Relaxed structures: Al0.6875Ga0.3125P/Al0.3125Ga0.6875P on GaP(110)

Each layer is strained to the substrate's lattice, and an alloy is one quasirandom cell.

A superlattice of the two layers (Al32Ga32P64), relaxed in r2SCAN:
128
Lattice="7.6863 0 0 0 10.87 0 0 0 30.8832" pbc="T T T"
P 1.921 4.075 0.971
P 5.765 4.074 0.969
Al 3.845 5.437 0.972
Al 7.685 5.439 0.967
P 1.922 9.507 0.968
P 5.765 9.507 0.97
Al 0 10.868 0.972
Al 3.844 10.868 0.967
P 0 1.354 2.906
P 3.843 1.353 2.901
Al 1.922 2.719 2.905
Al 5.764 2.718 2.902
P 0 6.791 2.9
P 3.843 6.793 2.904
Al 1.92 8.155 2.903
Ga 5.765 8.155 2.905
Al 3.842 0.003 4.836
P 1.921 4.077 4.835
P 5.766 4.075 4.834
Ga 3.845 5.442 4.837
Al 7.685 5.442 4.833
P 1.923 9.508 4.834
P 5.763 9.509 4.836
Ga -0.001 10.866 4.838
P -0.001 1.356 6.767
P 3.844 1.355 6.768
Al 1.922 2.72 6.766
Al 5.764 2.72 6.765
P 0 6.791 6.767
P 3.844 6.793 6.769
Ga 1.921 8.154 6.764
Ga 5.766 8.155 6.765
P 1.92 4.075 8.701
P 5.766 4.073 8.699
Al 3.845 5.437 8.702
Al 7.685 5.441 8.701
P 1.923 9.507 8.7
P 5.764 9.508 8.699
Al 0.001 10.868 8.699
Al 3.843 10.868 8.698
P 0 1.354 10.633
P 3.843 1.353 10.633
Al 1.923 2.719 10.635
Al 5.764 2.719 10.635
P 0 6.792 10.634
P 3.843 6.794 10.634
Al 1.92 8.155 10.634
Ga 5.765 8.156 10.634
Al 3.842 0.002 12.568
P 1.921 4.078 12.565
P 5.766 4.076 12.566
Ga 3.845 5.442 12.568
Al 7.685 5.441 12.567
P 1.923 9.506 12.566
P 5.763 9.507 12.566
Ga 7.685 10.866 12.566
P -0.001 1.358 14.494
P 3.844 1.357 14.499
Al 1.922 2.72 14.495
Al 5.764 2.72 14.495
P 0 6.79 14.5
P 3.844 6.793 14.498
Ga 1.92 8.152 14.497
Ga 5.766 8.152 14.497
Al 0 0.001 16.423
P 1.922 4.077 16.425
P 5.765 4.075 16.426
Ga 3.845 5.437 16.428
Ga 7.685 5.438 16.433
P 1.922 9.509 16.427
P 5.765 9.509 16.428
Al 3.843 10.869 16.427
P 0 1.36 18.352
P 3.843 1.359 18.355
Ga 1.923 2.726 18.356
Ga 5.763 2.725 18.358
P 0 6.793 18.359
P 3.843 6.791 18.355
Ga 5.763 8.148 18.355
Al 1.923 8.152 18.355
Al 0 0.005 20.283
Ga 3.846 0.002 20.284
P 1.922 4.079 20.284
P 5.764 4.077 20.286
Ga 3.845 5.437 20.281
Ga 7.684 5.436 20.283
P 1.921 9.511 20.282
P 5.766 9.509 20.281
P 3.843 1.359 22.211
P 7.685 1.36 22.21
Al 1.921 2.721 22.209
Ga 5.763 2.723 22.21
P 3.844 6.79 22.21
P 7.685 6.791 22.21
Ga 1.923 8.149 22.208
Ga 5.763 8.151 22.209
Al 7.685 0.002 24.137
P 1.923 4.078 24.137
P 5.764 4.077 24.138
Ga 3.845 5.437 24.139
Ga 7.684 5.437 24.139
P 1.921 9.509 24.137
P 5.765 9.507 24.14
Al 3.845 10.868 24.137
P 0 1.359 26.066
P 3.843 1.359 26.064
Ga 1.923 2.725 26.068
Ga 5.764 2.723 26.067
P 0 6.792 26.066
P 3.843 6.791 26.066
Ga 5.763 8.148 26.068
Al 1.923 8.152 26.066
Al 0 0.006 27.996
Ga 3.846 0.001 27.993
P 1.922 4.078 27.995
P 5.764 4.077 27.994
Ga 3.844 5.437 27.992
Ga 7.684 5.436 27.99
P 1.921 9.512 27.992
P 5.766 9.511 27.992
P 3.843 1.356 29.921
P 7.685 1.358 29.926
Al 1.921 2.72 29.922
Ga 5.762 2.721 29.919
P 3.844 6.79 29.923
P 7.685 6.792 29.919
Ga 1.923 8.152 29.917
Ga 5.763 8.153 29.919
